Relaxed point defects in OsSbS (P21/c)

Each is one defect in a periodic cell, named by the atoms that it adds and removes. Nearby atoms may have rearranged, and its site needn't be the most stable one. Unless it was free, the lattice is the bulk crystal's, which may come from another functional.

One interstitial S atom (Os24S25Sb24, charge -4), loosely relaxed in r2SCAN+rVV10:
73
Lattice="1.6249 0 11.6005 8.5231 -6.1481 -5.7751 8.5231 6.1481 -5.7751" pbc="T T T"
Sb 15.827 0.809 -10.691
S 11.38 0.808 -7.679
Os 13.492 -0.077 -7.573
Os 10.771 -3.163 -6.944
S 12.908 -2.263 -6.855
Os 10.838 2.959 -6.92
Sb 15.828 -0.876 -6.68
Sb 9.707 -0.813 -6.537
Sb 13.406 0.801 -5.083
S 10.286 2.244 -4.755
S 10.293 -3.89 -4.729
Os 12.44 -3 -4.647
Os 12.432 3.158 -4.634
Os 15.666 0.076 -4.227
Os 9.636 0.06 -4.05
S 11.778 -0.838 -3.95
Sb 8.583 3.87 -3.698
Sb 8.592 -2.283 -3.618
Sb 12.377 -3.883 -2.153
Sb 6.078 2.247 -2.199
Sb 6.128 -3.89 -2.147
Sb 12.357 2.27 -2.147
S 15.459 0.742 -1.924
S 2.937 0.808 -1.881
S 9.108 0.81 -1.89
S 9.152 -5.365 -1.828
Os 5.091 -0.1 -1.743
Os 11.285 -0.095 -1.745
Os 17.617 -0.073 -1.425
Os 8.356 2.927 -1.379
Os 8.508 -3.177 -1.141
S 10.65 3.792 -1.078
S 4.456 -2.271 -1.041
S 10.658 -2.274 -1.029
Sb 13.692 -0.778 -0.781
Sb 7.447 -0.808 -0.745
Sb 1.315 -0.829 -0.631
Sb 5.016 0.804 0.725
Sb 11.222 0.801 0.743
S 9.107 5.343 0.892
S 7.927 -3.907 1.018
S 14.256 2.227 1.045
S 8.049 2.273 0.984
Os 10.137 -3.027 1.183
Os 10.306 3.118 1.278
Os 7.357 0.064 1.738
Os 13.562 0.062 1.72
Os 1.186 0.101 1.784
S 3.325 -0.812 1.86
S 9.504 -0.829 1.869
S 15.713 -0.834 1.882
Sb 6.312 3.836 2.092
Sb 6.278 -2.287 2.15
Sb 12.485 -2.28 2.159
Sb 12.616 3.86 2.167
S 10.442 5.347 2.708
Sb 10.041 -3.882 3.688
Sb 10.075 2.273 3.674
S 6.84 0.814 3.925
Os 2.819 -0.082 4.051
Os 8.989 -0.087 4.067
Os 6.219 -3.183 4.633
Os 6.209 3 4.612
S 8.352 -2.268 4.773
S 8.377 3.904 4.803
Sb 5.151 -0.83 5.057
Sb 2.744 0.802 6.524
Sb 8.912 0.808 6.539
S 5.682 2.273 6.816
Os 7.808 3.157 6.926
Os 7.871 -2.986 6.977
Os 5.15 0.114 7.522
S 7.245 -0.813 7.649

One interstitial S atom (Os24S25Sb24, charge +1, atomic moments summing to 0.9 μB), loosely relaxed in r2SCAN+rVV10:
73
Lattice="1.6249 0 11.6005 8.5231 -6.1481 -5.7751 8.5231 6.1481 -5.7751" pbc="T T T"
S 11.462 0.812 -7.584
Os 13.617 -0.08 -7.505
Os 10.821 -3.148 -6.905
S 12.972 -2.247 -6.806
Os 10.842 2.983 -6.844
Sb 9.756 -0.795 -6.484
Sb 15.986 -0.79 -6.471
Sb 13.545 0.798 -5.032
S 10.303 -3.864 -4.719
S 10.326 2.273 -4.666
Os 12.457 -2.967 -4.609
Os 12.503 3.158 -4.634
Os 9.673 0.097 -3.991
Os 15.888 0.101 -3.983
S 11.82 -0.801 -3.906
Sb 8.53 3.902 -3.665
Sb 8.602 -2.262 -3.602
Sb 12.498 2.18 -2.214
Sb 6.167 -3.871 -2.138
Sb 12.389 -3.82 -2.125
Sb 6.132 2.289 -2.134
S 9.168 -5.305 -1.833
S 2.936 0.828 -1.831
S 9.134 0.81 -1.807
S 15.383 0.82 -1.782
S 10.514 3.839 -1.757
Os 5.088 -0.075 -1.732
Os 11.31 -0.064 -1.695
Os 17.528 -0.065 -1.676
Os 8.524 -3.149 -1.115
Os 8.478 2.997 -1.128
S 4.485 -2.251 -1.021
S 10.67 -2.243 -1
Sb 1.229 -0.782 -0.724
Sb 7.446 -0.795 -0.704
Sb 13.668 -0.786 -0.673
S 11.566 4.058 -0.046
Sb 5.031 0.836 0.744
Sb 11.203 0.801 0.814
Sb 17.448 0.82 0.804
S 8.006 -3.876 1.082
S 7.989 2.275 1.105
S 14.225 2.282 1.101
Os 10.157 -2.985 1.186
Os 10.105 3.153 1.358
Os 1.148 0.113 1.736
S 3.336 -0.758 1.788
Os 7.376 0.093 1.783
Os 13.583 0.106 1.807
S 9.524 -0.815 1.903
S 15.733 -0.798 1.9
S 9.495 5.35 1.942
Sb 6.326 -2.258 2.183
Sb 12.517 -2.26 2.209
Sb 6.298 3.895 2.186
Sb 12.596 3.892 2.376
Sb 10.082 -3.863 3.678
Sb 10.092 2.266 3.789
Os 2.811 -0.015 3.974
S 6.893 0.863 3.96
Os 9.022 -0.083 4.098
Os 6.254 -3.15 4.667
Os 6.221 3.013 4.674
S 8.393 -2.252 4.789
S 8.366 3.91 4.794
Sb 5.246 -0.726 5.041
Sb 2.717 0.82 6.544
Sb 8.927 0.801 6.589
S 5.691 2.273 6.87
Os 7.863 -2.974 6.982
Os 7.832 3.167 6.971
Os 5.078 0.105 7.572
S 7.232 -0.806 7.686

One interstitial S atom (Os24S25Sb24, charge +3, atomic moments summing to 0.8 μB), loosely relaxed in r2SCAN+rVV10:
73
Lattice="1.6249 0 11.6005 8.5231 -6.1481 -5.7751 8.5231 6.1481 -5.7751" pbc="T T T"
S 11.454 0.801 -7.623
Os 13.609 -0.111 -7.513
Os 10.816 -3.177 -6.918
Os 10.811 2.977 -6.923
S 12.969 -2.281 -6.807
Sb 9.749 -0.826 -6.567
Sb 15.96 -0.797 -6.485
Sb 13.53 0.805 -5.04
S 10.315 2.275 -4.777
S 10.302 -3.905 -4.727
Os 12.445 -2.992 -4.616
Os 12.46 3.161 -4.622
Os 9.689 0.077 -4.099
S 11.847 -0.822 -3.959
Os 15.891 0.102 -3.997
Sb 8.613 -2.289 -3.63
Sb 8.581 3.886 -3.618
Sb 14.71 -2.157 -3.507
Sb 6.147 -3.936 -2.179
S 9.478 1.077 -2.168
Sb 12.367 -3.876 -2.111
Sb 6.119 2.241 -2.135
Sb 12.441 2.3 -2.139
S 9.165 -5.354 -1.828
Os 11.401 -0.056 -1.768
S 2.891 0.809 -1.845
S 15.394 0.824 -1.79
Os 5.018 -0.108 -1.743
Os 17.53 -0.09 -1.699
Os 8.524 -3.202 -1.123
S 4.405 -2.301 -1.066
Os 8.498 2.879 -1.052
S 10.682 -2.246 -1.01
S 10.699 3.903 -0.966
Sb 7.127 -1.123 -0.736
Sb 1.217 -0.808 -0.734
Sb 13.701 -0.788 -0.667
S 8.542 0.671 -0.186
Sb 4.984 0.813 0.762
Sb 11.259 0.799 0.777
Sb 17.456 0.791 0.791
S 8.025 -3.909 1.087
S 14.233 2.259 1.09
Os 10.155 -2.984 1.181
Os 10.163 3.202 1.208
S 7.968 2.517 1.337
Os 1.147 0.067 1.771
Os 7.357 0.129 1.817
Os 13.609 0.079 1.802
S 3.305 -0.817 1.867
S 15.753 -0.825 1.896
S 9.539 5.37 1.899
S 9.549 -0.858 1.969
Sb 6.308 -2.28 2.189
Sb 12.536 -2.283 2.197
Sb 12.533 3.872 2.2
Sb 10.075 -3.886 3.673
Sb 10.08 2.266 3.693
S 6.846 0.812 4.018
Os 2.78 -0.1 4.065
Os 9 -0.096 4.09
Os 6.239 -3.152 4.677
Os 6.216 2.991 4.694
S 8.388 -2.27 4.794
S 8.373 3.878 4.786
Sb 5.147 -0.807 5.088
Sb 2.711 0.811 6.547
Sb 8.921 0.789 6.567
S 5.704 2.256 6.877
Os 7.862 -2.991 6.976
Os 7.864 3.148 6.988
Os 5.06 0.085 7.565
S 7.209 -0.819 7.668

One interstitial S atom (Os24S25Sb24, charge -1, atomic moments summing to 0.8 μB), relaxed in r2SCAN+rVV10:
73
Lattice="1.6249 0 11.6005 8.5231 -6.1481 -5.7751 8.5231 6.1481 -5.7751" pbc="T T T"
S 11.409 0.795 -7.67
Os 13.548 -0.102 -7.546
Os 10.793 -3.183 -6.954
Os 10.798 2.957 -6.943
S 12.943 -2.278 -6.849
Sb 9.714 -0.813 -6.556
Sb 15.915 -0.838 -6.577
Sb 13.481 0.775 -5.057
S 10.285 2.233 -4.756
S 10.288 -3.897 -4.745
Os 12.444 -3.007 -4.656
Os 12.439 3.138 -4.659
Os 9.644 0.06 -4.062
Os 15.801 0.056 -4.101
S 11.794 -0.841 -3.962
Sb 8.579 3.855 -3.656
Sb 8.577 -2.288 -3.642
Sb 6.12 -3.891 -2.157
Sb 12.376 -3.884 -2.183
Sb 12.373 2.228 -2.184
Sb 6.134 2.255 -2.188
S 2.98 0.811 -1.867
S 9.135 0.777 -1.873
S 9.157 -5.362 -1.822
Os 5.109 -0.097 -1.776
Os 11.285 -0.127 -1.766
S 15.33 0.785 -1.843
Os 17.4 -0.061 -1.474
Os 8.504 -3.182 -1.152
Os 8.488 2.944 -1.216
S 4.432 -2.279 -1.075
S 10.652 -2.286 -1.059
S 10.682 3.822 -1.138
Sb 7.441 -0.828 -0.751
Sb 13.653 -0.815 -0.745
Sb 1.267 -0.871 -0.596
Sb 5.002 0.785 0.708
Sb 11.217 0.75 0.719
Sb 17.427 0.81 0.888
S 7.963 -3.911 1.03
S 7.983 2.222 1.004
Os 10.135 3.075 1.023
S 14.198 2.251 1.055
Os 10.129 -3.015 1.15
S 9.368 5.311 1.17
Os 7.351 0.061 1.733
Os 13.563 0.057 1.746
S 3.314 -0.831 1.819
Os 1.152 0.089 1.773
S 9.499 -0.84 1.853
S 15.717 -0.838 1.886
Sb 6.28 -2.296 2.146
Sb 6.29 3.859 2.14
Sb 12.497 -2.295 2.166
Sb 12.459 3.88 2.151
Sb 10.045 2.298 3.583
Sb 10.016 -3.875 3.678
S 6.833 0.806 3.923
Os 2.808 -0.095 3.979
Os 8.984 -0.076 4.032
Os 6.186 -3.172 4.636
Os 6.2 2.975 4.628
S 8.331 -2.244 4.767
S 8.342 3.889 4.766
Sb 5.145 -0.822 5.037
Sb 2.78 0.875 6.406
Sb 8.916 0.794 6.519
S 5.696 2.258 6.829
Os 7.837 3.14 6.937
Os 7.832 -2.987 6.964
Os 5.109 0.101 7.509
S 7.226 -0.821 7.632
S 2.123 -0.368 8.705

One interstitial S atom (Os24S25Sb24, charge -3, atomic moments summing to 0.9 μB), loosely relaxed in r2SCAN+rVV10:
73
Lattice="1.6249 0 11.6005 8.5231 -6.1481 -5.7751 8.5231 6.1481 -5.7751" pbc="T T T"
Sb 15.824 0.809 -10.689
S 11.383 0.801 -7.674
Os 13.495 -0.084 -7.571
Os 10.771 -3.167 -6.944
S 12.91 -2.268 -6.854
Os 10.843 2.954 -6.921
Sb 15.837 -0.865 -6.687
Sb 9.708 -0.815 -6.536
Sb 13.417 0.793 -5.078
S 10.288 2.24 -4.752
S 10.294 -3.89 -4.73
Os 12.441 -2.996 -4.646
Os 12.436 3.156 -4.633
Os 15.703 0.072 -4.228
Os 9.634 0.061 -4.049
S 11.778 -0.836 -3.948
Sb 8.582 3.866 -3.699
Sb 8.59 -2.284 -3.623
Sb 6.126 -3.889 -2.15
Sb 12.377 -3.879 -2.155
Sb 6.082 2.247 -2.194
Sb 12.365 2.266 -2.148
S 15.462 0.74 -1.921
S 2.93 0.806 -1.875
S 9.112 0.809 -1.889
S 9.157 -5.354 -1.834
Os 5.081 -0.102 -1.756
Os 11.284 -0.092 -1.745
Os 17.613 -0.088 -1.424
Os 8.371 2.934 -1.371
Os 8.507 -3.17 -1.141
S 10.656 3.794 -1.079
S 4.458 -2.274 -1.04
S 10.655 -2.269 -1.032
Sb 13.69 -0.781 -0.777
Sb 7.443 -0.8 -0.749
Sb 1.318 -0.838 -0.623
Sb 5.015 0.805 0.72
Sb 11.213 0.81 0.744
S 9.143 5.361 0.894
S 7.926 -3.898 1.012
S 14.254 2.224 1.038
S 8.044 2.274 0.989
Os 10.124 -3.027 1.178
Os 10.274 3.163 1.281
Os 7.359 0.07 1.737
Os 13.556 0.065 1.724
Os 1.185 0.101 1.782
S 3.326 -0.813 1.856
S 9.503 -0.826 1.862
S 15.708 -0.835 1.884
Sb 6.311 3.841 2.099
Sb 6.278 -2.28 2.15
Sb 12.483 -2.281 2.162
Sb 12.625 3.85 2.177
S 10.44 5.318 2.736
Sb 10.04 -3.889 3.689
Sb 10.075 2.273 3.682
S 6.84 0.812 3.927
Os 2.819 -0.083 4.036
Os 8.991 -0.088 4.057
Os 6.223 -3.183 4.629
Os 6.21 2.997 4.614
S 8.357 -2.269 4.766
S 8.371 3.898 4.811
Sb 5.152 -0.832 5.053
Sb 2.741 0.813 6.506
Sb 8.907 0.805 6.537
S 5.674 2.271 6.818
Os 7.805 3.151 6.933
Os 7.866 -2.983 6.974
Os 5.127 0.105 7.524
S 7.236 -0.814 7.643

Os in place of one Sb atom (Os25S24Sb23, charge +1, atomic moments summing to 1.9 μB), loosely relaxed in r2SCAN+rVV10:
72
Lattice="1.6249 0 11.6005 8.5231 -6.1481 -5.7751 8.5231 6.1481 -5.7751" pbc="T T T"
S 11.445 0.802 -7.602
Os 13.605 -0.08 -7.516
Os 10.794 -3.157 -6.913
Os 10.816 2.981 -6.919
S 12.955 -2.261 -6.809
Sb 9.704 -0.83 -6.499
Sb 15.963 -0.803 -6.493
Sb 13.513 0.799 -5.03
S 10.226 -3.804 -4.676
S 10.3 2.238 -4.731
Os 12.438 -2.983 -4.609
Os 12.45 3.149 -4.616
Os 15.879 0.086 -4.01
S 11.801 -0.837 -3.889
Os 9.554 -0.122 -3.942
Os 8.674 -2.438 -3.66
Sb 8.608 3.853 -3.627
Sb 6.156 -3.859 -2.15
Sb 12.381 -3.88 -2.129
Sb 6.144 2.284 -2.142
Sb 12.377 2.274 -2.122
S 9.158 -5.351 -1.825
S 2.914 0.816 -1.836
S 9.153 0.808 -1.792
S 15.378 0.816 -1.811
Os 5.072 -0.073 -1.737
Os 11.307 -0.088 -1.712
Os 17.525 -0.084 -1.714
Os 8.526 -3.124 -1.214
Os 8.517 2.99 -1.132
S 4.44 -2.251 -1.036
S 10.682 -2.26 -1.037
S 10.674 3.886 -1.022
Sb 1.22 -0.801 -0.736
Sb 7.438 -0.785 -0.74
Sb 13.676 -0.793 -0.695
Sb 4.99 0.804 0.754
Sb 11.235 0.811 0.778
Sb 17.462 0.795 0.776
S 7.997 -3.878 1.041
Os 10.148 -2.986 1.143
S 7.999 2.266 1.066
S 14.261 2.273 1.099
Os 10.155 3.164 1.172
Os 1.131 0.084 1.759
Os 7.36 0.086 1.765
Os 13.594 0.086 1.801
S 3.293 -0.81 1.855
S 9.516 -0.803 1.861
S 15.749 -0.809 1.89
S 9.516 5.339 1.87
Sb 6.294 -2.27 2.173
Sb 12.517 -2.278 2.189
Sb 6.295 3.872 2.177
Sb 12.525 3.875 2.197
Sb 10.067 -3.873 3.646
Sb 10.073 2.276 3.659
S 6.85 0.818 3.959
Os 2.783 -0.085 4.051
Os 9.001 -0.08 4.06
Os 6.235 -3.155 4.679
Os 6.216 2.993 4.667
S 8.379 -2.249 4.76
S 8.372 3.886 4.768
Sb 5.151 -0.797 5.074
Sb 2.7 0.801 6.538
Sb 8.898 0.774 6.569
S 5.701 2.266 6.861
Os 7.956 -2.948 6.981
Os 7.862 3.16 6.966
Os 5.06 0.085 7.565
S 7.219 -0.787 7.68

Os in place of one Sb atom (Os25S24Sb23, charge +3), relaxed in r2SCAN+rVV10:
72
Lattice="1.6249 0 11.6005 8.5231 -6.1481 -5.7751 8.5231 6.1481 -5.7751" pbc="T T T"
S 11.446 0.809 -7.604
Os 13.599 -0.085 -7.522
Os 10.793 -3.152 -6.913
Os 10.82 2.982 -6.921
S 12.953 -2.255 -6.805
Sb 9.707 -0.829 -6.51
Sb 15.962 -0.804 -6.494
Sb 13.514 0.805 -5.035
S 10.239 -3.819 -4.698
S 10.298 2.246 -4.748
Os 12.419 -2.984 -4.614
Os 12.446 3.147 -4.618
Os 15.877 0.087 -4.012
S 11.801 -0.842 -3.881
Os 9.491 -0.266 -3.884
Os 8.642 -2.48 -3.657
Sb 8.61 3.849 -3.634
Sb 6.147 -3.859 -2.125
Sb 12.383 -3.877 -2.122
Sb 6.145 2.287 -2.14
Sb 12.38 2.277 -2.124
S 9.159 -5.357 -1.82
S 2.911 0.819 -1.84
S 9.163 0.814 -1.781
S 15.377 0.817 -1.815
Os 5.07 -0.068 -1.73
Os 11.3 -0.089 -1.725
Os 17.524 -0.081 -1.719
Os 8.522 -3.108 -1.227
Os 8.52 2.984 -1.135
S 10.688 -2.255 -1.029
S 4.434 -2.241 -1.033
S 10.678 3.887 -1.026
Sb 1.221 -0.798 -0.739
Sb 7.43 -0.775 -0.727
Sb 13.679 -0.79 -0.695
Sb 4.997 0.806 0.768
Sb 11.238 0.814 0.78
Sb 17.464 0.783 0.774
S 8.001 -3.883 1.043
Os 10.143 -2.986 1.131
S 8.001 2.271 1.066
S 14.272 2.272 1.089
Os 10.158 3.164 1.164
Os 1.133 0.086 1.765
Os 7.368 0.091 1.775
Os 13.601 0.097 1.801
S 3.297 -0.808 1.856
S 9.52 -0.802 1.858
S 15.751 -0.808 1.89
S 9.515 5.338 1.868
Sb 6.292 -2.27 2.165
Sb 12.518 -2.275 2.18
Sb 6.293 3.873 2.176
Sb 12.528 3.881 2.195
Sb 10.069 -3.873 3.642
Sb 10.075 2.286 3.654
Os 2.783 -0.083 4.045
S 6.851 0.823 3.964
Os 9.003 -0.08 4.063
Os 6.244 -3.152 4.684
S 8.371 -2.233 4.748
Os 6.219 2.993 4.667
S 8.373 3.888 4.766
Sb 5.149 -0.795 5.073
Sb 2.698 0.796 6.539
Sb 8.896 0.782 6.567
S 5.7 2.273 6.858
Os 8.018 -2.917 6.993
Os 7.867 3.164 6.965
Os 5.07 0.091 7.565
S 7.209 -0.78 7.695

Os in place of one Sb atom (Os25S24Sb23, charge -1), relaxed in r2SCAN+rVV10:
72
Lattice="1.6249 0 11.6005 8.5231 -6.1481 -5.7751 8.5231 6.1481 -5.7751" pbc="T T T"
S 11.436 0.812 -7.595
Os 13.601 -0.058 -7.508
Os 10.796 -3.152 -6.918
Os 10.8 3 -6.908
S 12.954 -2.256 -6.806
Sb 9.697 -0.826 -6.473
Sb 15.955 -0.785 -6.491
Sb 13.505 0.81 -5.02
S 10.289 2.253 -4.709
S 10.168 -3.758 -4.646
Os 12.444 -2.974 -4.596
Os 12.441 3.17 -4.607
Os 9.601 -0.008 -3.968
Os 15.872 0.093 -4.004
S 11.793 -0.821 -3.897
Os 8.71 -2.42 -3.655
Sb 8.598 3.874 -3.619
Sb 6.159 -3.849 -2.157
Sb 12.361 -3.864 -2.132
Sb 6.133 2.295 -2.135
Sb 12.367 2.283 -2.117
S 9.15 -5.331 -1.817
S 2.912 0.828 -1.83
S 9.141 0.823 -1.806
S 15.369 0.823 -1.803
Os 5.07 -0.067 -1.731
Os 11.305 -0.072 -1.704
Os 17.518 -0.076 -1.705
Os 8.521 -3.129 -1.185
Os 8.506 3.006 -1.123
S 10.665 -2.254 -1.036
S 4.434 -2.249 -1.029
S 10.663 3.896 -1.014
Sb 1.213 -0.783 -0.723
Sb 7.44 -0.789 -0.748
Sb 13.662 -0.789 -0.688
Sb 4.983 0.817 0.756
Sb 11.225 0.813 0.78
Sb 17.459 0.819 0.783
S 7.983 -3.864 1.043
S 7.992 2.275 1.072
S 14.25 2.291 1.115
Os 10.149 -2.982 1.167
Os 10.148 3.17 1.184
Os 1.122 0.097 1.764
Os 7.353 0.093 1.764
Os 13.58 0.095 1.804
S 3.282 -0.793 1.862
S 9.51 -0.801 1.873
S 15.739 -0.796 1.898
S 9.507 5.346 1.878
Sb 6.29 -2.263 2.181
Sb 12.51 -2.266 2.203
Sb 6.281 3.884 2.18
Sb 12.519 3.882 2.205
Sb 10.062 -3.865 3.665
Sb 10.066 2.279 3.671
S 6.842 0.823 3.961
Os 2.778 -0.073 4.065
Os 8.994 -0.072 4.068
Os 6.215 -3.151 4.675
Os 6.208 2.998 4.668
S 8.376 -2.253 4.775
S 8.362 3.893 4.776
Sb 5.145 -0.793 5.081
Sb 2.699 0.811 6.55
Sb 8.902 0.78 6.582
S 5.694 2.273 6.865
Os 7.92 -2.961 6.982
Os 7.851 3.168 6.973
Os 5.058 0.091 7.568
S 7.232 -0.799 7.688

Os in place of one Sb atom (Os25S24Sb23, charge -3), loosely relaxed in r2SCAN+rVV10:
72
Lattice="1.6249 0 11.6005 8.5231 -6.1481 -5.7751 8.5231 6.1481 -5.7751" pbc="T T T"
S 11.435 0.8 -7.605
Os 13.599 -0.076 -7.515
Os 10.828 -3.17 -6.91
Os 10.796 2.992 -6.913
S 12.978 -2.275 -6.802
Sb 9.711 -0.853 -6.46
Sb 15.961 -0.789 -6.502
Sb 13.526 0.802 -5.026
S 10.304 2.245 -4.71
S 10.152 -3.726 -4.645
Os 12.471 -2.983 -4.595
Os 12.454 3.164 -4.617
Os 9.657 0.03 -3.992
Os 15.884 0.071 -4.012
S 11.811 -0.829 -3.907
Os 8.647 -2.432 -3.704
Sb 8.61 3.87 -3.625
Sb 6.107 -3.868 -2.182
Sb 12.335 -3.845 -2.119
Sb 6.149 2.281 -2.139
Sb 12.372 2.268 -2.128
S 9.137 -5.329 -1.853
S 2.918 0.824 -1.836
S 9.154 0.814 -1.837
S 15.374 0.807 -1.815
Os 5.074 -0.075 -1.736
Os 11.312 -0.084 -1.708
Os 17.523 -0.093 -1.692
Os 8.451 -3.125 -1.398
Os 8.518 3 -1.132
S 4.424 -2.254 -1.042
S 10.638 -2.295 -1.001
S 10.673 3.892 -1.012
Sb 7.445 -0.805 -0.79
Sb 1.216 -0.793 -0.727
Sb 13.659 -0.813 -0.693
Sb 4.997 0.807 0.758
Sb 11.225 0.783 0.777
Sb 17.465 0.825 0.786
S 8.046 -3.85 0.975
S 8.004 2.255 1.062
S 14.224 2.277 1.092
Os 10.152 3.152 1.182
Os 10.247 -2.988 1.332
Os 7.373 0.064 1.748
Os 1.131 0.082 1.755
Os 13.594 0.084 1.796
S 3.291 -0.8 1.862
S 9.54 -0.837 1.908
S 15.748 -0.811 1.889
S 9.517 5.335 1.883
Sb 6.335 -2.308 2.14
Sb 12.556 -2.274 2.218
Sb 6.293 3.874 2.179
Sb 12.513 3.872 2.197
Sb 10.079 -3.884 3.706
Sb 10.069 2.263 3.668
S 6.847 0.806 3.946
Os 2.779 -0.072 4.07
Os 9 -0.081 4.074
Os 6.209 -3.16 4.647
Os 6.215 2.977 4.666
S 8.377 -2.265 4.78
S 8.367 3.873 4.771
Sb 5.144 -0.802 5.065
Sb 2.711 0.82 6.567
Sb 8.932 0.767 6.584
Os 7.855 -2.972 6.949
S 5.718 2.257 6.868
Os 7.874 3.149 6.967
Os 5.066 0.077 7.56
S 7.231 -0.821 7.679

Os in place of one Sb atom (Os25S24Sb23, charge +2, atomic moments summing to 0.9 μB), loosely relaxed in r2SCAN+rVV10:
72
Lattice="1.6249 0 11.6005 8.5231 -6.1481 -5.7751 8.5231 6.1481 -5.7751" pbc="T T T"
S 11.447 0.809 -7.603
Os 13.601 -0.081 -7.518
Os 10.789 -3.154 -6.906
Os 10.814 2.985 -6.917
S 12.953 -2.259 -6.804
Sb 9.71 -0.825 -6.506
Sb 15.963 -0.805 -6.497
Sb 13.51 0.798 -5.03
S 10.239 -3.836 -4.677
S 10.299 2.246 -4.74
Os 12.432 -2.988 -4.609
Os 12.45 3.146 -4.616
Os 15.878 0.086 -4.015
S 11.797 -0.85 -3.888
Os 9.524 -0.186 -3.904
Os 8.665 -2.456 -3.686
Sb 8.604 3.85 -3.628
Sb 6.151 -3.857 -2.136
Sb 12.386 -3.879 -2.124
Sb 6.141 2.287 -2.139
Sb 12.381 2.277 -2.122
S 9.159 -5.353 -1.829
S 2.91 0.818 -1.837
S 9.153 0.812 -1.785
S 15.378 0.817 -1.816
Os 5.069 -0.072 -1.734
Os 11.302 -0.086 -1.726
Os 17.524 -0.083 -1.718
Os 8.528 -3.102 -1.236
Os 8.518 2.984 -1.135
S 10.69 -2.254 -1.031
S 4.437 -2.249 -1.035
S 10.675 3.887 -1.025
Sb 1.221 -0.796 -0.739
Sb 7.429 -0.781 -0.728
Sb 13.676 -0.79 -0.696
Sb 4.991 0.801 0.76
Sb 11.234 0.81 0.776
Sb 17.464 0.784 0.776
S 7.999 -3.878 1.032
Os 10.143 -2.985 1.134
S 8 2.271 1.066
S 14.27 2.269 1.093
Os 10.158 3.164 1.167
Os 1.134 0.075 1.759
Os 7.364 0.09 1.769
Os 13.594 0.091 1.802
S 3.296 -0.813 1.857
S 9.517 -0.801 1.861
S 15.749 -0.809 1.892
S 9.515 5.338 1.868
Sb 6.296 -2.267 2.172
Sb 12.514 -2.277 2.188
Sb 6.295 3.872 2.177
Sb 12.528 3.876 2.197
Sb 10.068 -3.871 3.646
Sb 10.073 2.281 3.655
S 6.85 0.821 3.963
Os 2.784 -0.084 4.05
Os 9.003 -0.075 4.066
Os 6.242 -3.154 4.682
Os 6.219 2.994 4.668
S 8.379 -2.235 4.759
S 8.374 3.888 4.769
Sb 5.151 -0.797 5.075
Sb 2.698 0.799 6.538
Sb 8.895 0.776 6.575
S 5.698 2.27 6.861
Os 7.999 -2.928 6.992
Os 7.86 3.163 6.968
Os 5.061 0.087 7.565
S 7.209 -0.78 7.687

Os in place of one Sb atom (Os25S24Sb23, charge -2, atomic moments summing to 0.9 μB), loosely relaxed in r2SCAN+rVV10:
72
Lattice="1.6249 0 11.6005 8.5231 -6.1481 -5.7751 8.5231 6.1481 -5.7751" pbc="T T T"
S 11.433 0.811 -7.598
Os 13.601 -0.058 -7.511
Os 10.805 -3.154 -6.92
Os 10.795 3.002 -6.909
S 12.96 -2.258 -6.806
Sb 9.699 -0.835 -6.463
Sb 15.955 -0.785 -6.492
Sb 13.508 0.81 -5.021
S 10.29 2.256 -4.708
S 10.16 -3.725 -4.635
Os 12.458 -2.972 -4.599
Os 12.442 3.173 -4.61
Os 9.629 0.015 -3.98
Os 15.873 0.088 -4.003
S 11.799 -0.821 -3.901
Os 8.673 -2.417 -3.66
Sb 8.6 3.88 -3.62
Sb 6.144 -3.85 -2.154
Sb 12.352 -3.856 -2.129
Sb 6.137 2.295 -2.135
Sb 12.363 2.279 -2.12
S 9.146 -5.327 -1.825
S 2.911 0.831 -1.83
S 9.143 0.818 -1.82
S 15.366 0.826 -1.806
Os 5.071 -0.064 -1.731
Os 11.304 -0.076 -1.703
Os 17.517 -0.075 -1.696
Os 8.502 -3.13 -1.239
Os 8.509 3.006 -1.126
S 10.671 -2.269 -1.02
S 4.424 -2.245 -1.031
S 10.663 3.897 -1.012
Sb 7.44 -0.795 -0.758
Sb 1.211 -0.782 -0.722
Sb 13.659 -0.791 -0.692
Sb 4.986 0.819 0.758
Sb 11.223 0.808 0.779
Sb 17.462 0.829 0.791
S 7.992 -3.86 1.022
S 7.992 2.27 1.069
S 14.246 2.288 1.111
Os 10.165 -2.984 1.222
Os 10.145 3.168 1.184
Os 1.123 0.099 1.765
Os 7.355 0.087 1.762
Os 13.58 0.09 1.801
S 3.282 -0.792 1.864
S 9.514 -0.808 1.885
S 15.74 -0.798 1.894
S 9.508 5.346 1.884
Sb 6.299 -2.274 2.169
Sb 12.519 -2.266 2.205
Sb 6.285 3.883 2.182
Sb 12.517 3.876 2.201
Sb 10.061 -3.864 3.682
Sb 10.065 2.278 3.672
S 6.842 0.822 3.959
Os 2.777 -0.071 4.068
Os 8.995 -0.071 4.073
Os 6.201 -3.147 4.656
Os 6.208 2.995 4.672
S 8.373 -2.256 4.778
S 8.362 3.891 4.777
Sb 5.142 -0.791 5.078
Sb 2.7 0.817 6.557
Sb 8.916 0.779 6.586
S 5.7 2.27 6.87
Os 7.902 -2.959 6.992
Os 7.859 3.165 6.973
Os 5.058 0.086 7.568
S 7.232 -0.805 7.693
